Relaxed surfaces of CuInTe2 (I-42d)

Miller indices refer to the conventional cell with roughly a = 6.2 Å, c = 12.3 Å. A slab's termination, or an adsorbate's site, needn't be the most stable one. Unless it was free, the lattice is the bulk crystal's, which may come from another functional.

A (110) slab (6 Cu, 6 In and 12 Te atoms), relaxed in r2SCAN+rVV10:
24
Lattice="7.5249 0 0 -2.5129 7.0929 0 0 0 25.4562" pbc="T T F"
Te 2.304 6.069 6.919
Te 0.042 2.749 7.026
In 7.073 0.129 7.816
Cu 2.213 3.76 7.844
Cu 1.516 6.975 9.181
Te 3.774 2.472 9.318
In -1.171 3.58 9.407
Te -1.013 6.36 9.588
Te 2.665 6.258 11.398
Cu -2.433 7.074 11.612
In 2.608 3.462 11.682
Te -0.039 2.536 11.77
Te -1.295 6.083 13.686
Cu -1.177 3.528 13.844
In 1.352 7.008 13.774
Te 3.922 2.711 14.058
Te 0.243 2.813 15.868
In 0.086 0.033 16.049
Te 2.517 6.019 16.138
Cu 2.772 3.429 16.275
Cu 3.469 0.213 17.613
In 5.817 3.675 17.64
Te -1.214 6.296 18.43
Te 3.56 2.523 18.538

A (102) slab (10 Cu, 10 In and 20 Te atoms), relaxed in r2SCAN+rVV10:
40
Lattice="6.1412 0 0 0 17.376 0 0 0 23.288" pbc="T T F"
Te 1.631 8.645 6.938
Te 1.513 4.435 7.022
Te 1.4 12.774 6.99
Te 1.366 17.281 7.021
Cu 2.671 6.531 7.765
Cu 2.692 10.77 7.769
In 2.723 2.122 7.902
In 2.652 14.957 7.895
Te 4.747 11.059 9.203
In 0.206 8.741 9.266
Cu 0.308 13.046 9.305
Cu 0.213 17.31 9.337
In 0.071 4.48 9.449
Te 4.466 6.622 9.499
Te 4.915 15.167 9.475
Te 4.828 2.001 9.646
Te 1.6 0.087 11.515
In 3.249 10.869 11.524
Cu 3.152 2.127 11.585
Te 1.849 4.345 11.644
Te 1.449 13.033 11.644
Cu 3.152 6.564 11.703
Te 1.6 8.604 11.773
In 3.249 15.198 11.764
Te 4.828 6.69 13.643
Te 4.466 2.069 13.789
In 0.071 4.211 13.839
Te 4.915 10.9 13.813
Cu 0.213 8.757 13.951
Cu 0.308 13.021 13.983
In 0.206 17.326 14.022
Te 4.747 15.008 14.085
In 2.723 6.569 15.386
In 2.652 11.109 15.393
Cu 2.671 2.16 15.523
Cu 2.692 15.297 15.519
Te 1.513 4.256 16.266
Te 1.366 8.786 16.267
Te 1.4 13.292 16.298
Te 1.631 0.046 16.351

A (101) slab (6 Cu, 6 In and 12 Te atoms), relaxed in r2SCAN+rVV10 with the first 11 atoms held:
24
Lattice="6.1412 0 0 -3.0706 6.8699 0 0 0 30.2987" pbc="T T F"
Te 1.535 6.103 12.141
Cu 3.071 4.125 12.664
Te 1.719 2.064 13.35
Cu 3.071 0.004 14.037
Te -1.535 4.895 14.559
In 0 2.752 15.41
Te 4.422 0.692 16.097
In 3.071 5.501 16.784
Te 1.535 3.358 17.635
Cu 3.071 1.38 18.157
Te -1.351 6.189 18.844
Te 1.263 4.713 7.326
Cu 3.039 6.105 8.194
Cu 2.689 3.327 8.809
Te 1.629 0.86 8.991
In 0.157 5.507 9.75
Te 4.433 3.525 10.578
In 0.002 1.381 11.23
Cu 0.096 4.198 19.614
Te 4.706 2.146 19.991
In 3.06 6.77 21.008
In 2.625 2.557 21.74
Te 1.183 4.878 21.837
Te 1.538 0.555 23.204

A (001) slab (12 Cu, 12 In and 24 Te atoms), relaxed in r2SCAN+rVV10:
48
Lattice="6.1412 0 0 0 12.2825 0 0 0 32.7763" pbc="T T F"
Te 4.1 2.132 7.01
Te 2.226 4.323 7.069
In 4.906 7.851 8.524
In 0.09 3.18 8.618
Cu 3.517 0.595 8.866
Cu 2.932 5.891 8.91
Te 4.509 10.73 9.766
Te 1.569 7.768 9.928
Te 1.65 1.529 10.25
Te 4.581 4.654 10.358
Cu 3.109 9.308 11.4
In 6.033 12.106 11.635
Cu 3.098 3.045 11.725
In 0.224 6.256 11.833
Te 4.638 1.68 13.239
Te 4.578 7.973 13.151
Te 1.596 10.482 13.159
Te 1.633 4.389 13.328
Cu 0.037 9.21 14.745
Cu 0.005 3.054 14.791
In 3.162 6.2 14.825
In 3.06 12.246 14.793
Te 4.871 10.742 16.342
Te 1.338 1.535 16.36
Te 4.871 4.611 16.378
Te 1.329 7.676 16.36
Cu 0.005 0.016 17.93
In 3.06 3.106 17.927
In 3.162 9.153 17.896
Cu 0.037 6.143 17.975
Te 1.633 10.964 19.393
Te 4.638 1.39 19.482
Te 1.596 4.87 19.562
Te 4.578 7.38 19.569
In 0.224 9.097 20.887
Cu 3.098 0.025 20.996
In 6.033 3.247 21.086
Cu 3.109 6.044 21.32
Te 4.581 10.699 22.363
Te 1.65 1.541 22.47
Te 1.569 7.584 22.792
Te 4.509 4.622 22.955
Cu 2.932 9.461 23.811
Cu 3.517 2.475 23.854
In 0.09 12.172 24.103
In 4.906 7.502 24.196
Te 4.1 0.938 25.711
Te 2.226 11.029 25.652

A (110) slab (10 Cu, 10 In and 20 Te atoms), relaxed in r2SCAN+rVV10 with the first 16 atoms held:
40
Lattice="7.5249 0 0 -2.5129 7.0929 0 0 0 34.1413" pbc="T T F"
Te -1.333 6.1 13.684
In 3.762 0 13.814
Cu -1.256 3.546 13.814
Te 3.836 2.766 13.944
Te 0.073 2.766 15.855
In 0 0 15.985
Cu 2.506 3.546 15.985
Te 2.429 6.1 16.115
Te 3.686 2.554 18.026
Cu 3.762 0 18.156
In -1.256 3.546 18.156
Te -1.183 6.312 18.286
Te 2.579 6.312 20.198
Cu 0 0 20.328
In 2.506 3.546 20.328
Te -0.077 2.554 20.457
Te 2.218 6.121 6.922
Te -0.047 2.78 7.004
In 7.003 0.161 7.813
Cu 2.123 3.8 7.805
Cu 1.439 7.005 9.197
Te 3.689 2.506 9.259
In -1.258 3.606 9.388
Te -1.09 6.385 9.59
Te 2.577 6.318 11.428
In 2.506 3.519 11.591
Cu -2.503 7.091 11.618
Te -0.117 2.557 11.746
Te -1.373 6.103 22.395
Cu -1.247 3.544 22.523
In 1.25 7.065 22.55
Te 3.833 2.771 22.714
Te 0.167 2.838 24.552
In -0.002 0.06 24.753
Cu 2.695 3.459 24.945
Te 2.432 6.052 24.882
Cu 3.379 0.253 26.336
In 5.747 3.708 26.328
Te -1.303 6.327 27.137
Te 3.475 2.574 27.219
